Relaxed structures from a DFT study of a free-standing (100) film of 6 cation layers cut from α-PbO2-type (Pbcn) SnO2; indexed on a 4.7 × 5.7 × 5.2 Å cell, with 2 HF taken up on each face per 30 Å² cell

They can include metastable forms, forms that only their symmetry keeps from distorting, and reference structures, such as a clean host or a free molecule. Many lattices were held, and may come from another functional. Learned potentials proposed many of the starting structures, and made any amorphous part.

A film (4 F, 4 H, 24 O and 12 Sn atoms), relaxed in r2SCAN+rVV10:
44
Lattice="5.2296 0 0 0 5.7302 0 0 0 28.5" pbc="T T F"
H 0.863 1.389 6.992
H 3.478 4.346 6.992
O 0.351 0.591 7.218
F 3.082 2.276 7.17
F 0.467 3.459 7.17
O 2.966 5.144 7.218
Sn 3.905 0.963 8.34
Sn 1.29 4.773 8.34
O 2.175 0.626 9.405
O 4.79 5.11 9.405
O 4.812 2.25 9.623
O 2.197 3.486 9.623
Sn 1.301 1.92 10.704
Sn 3.915 3.815 10.704
O 3.017 2.255 11.796
O 0.402 3.481 11.796
O 0.404 0.611 11.975
O 3.018 5.125 11.975
Sn 3.917 0.953 13.068
Sn 1.302 4.783 13.068
O 2.199 0.614 14.158
O 4.814 5.121 14.158
O 4.814 2.256 14.342
O 2.199 3.479 14.342
Sn 1.302 1.918 15.432
Sn 3.917 3.818 15.432
O 3.018 2.259 16.525
O 0.404 3.476 16.525
O 0.402 0.616 16.704
O 3.017 5.12 16.704
Sn 3.915 0.95 17.796
Sn 1.301 4.785 17.796
O 2.197 0.621 18.876
O 4.812 5.115 18.876
O 4.79 2.244 19.095
O 2.175 3.491 19.095
Sn 1.29 1.908 20.16
Sn 3.905 3.827 20.16
F 0.467 0.594 21.329
O 2.966 2.279 21.282
O 0.351 3.456 21.282
F 3.082 5.141 21.33
H 3.478 1.481 21.508
H 0.863 4.254 21.508
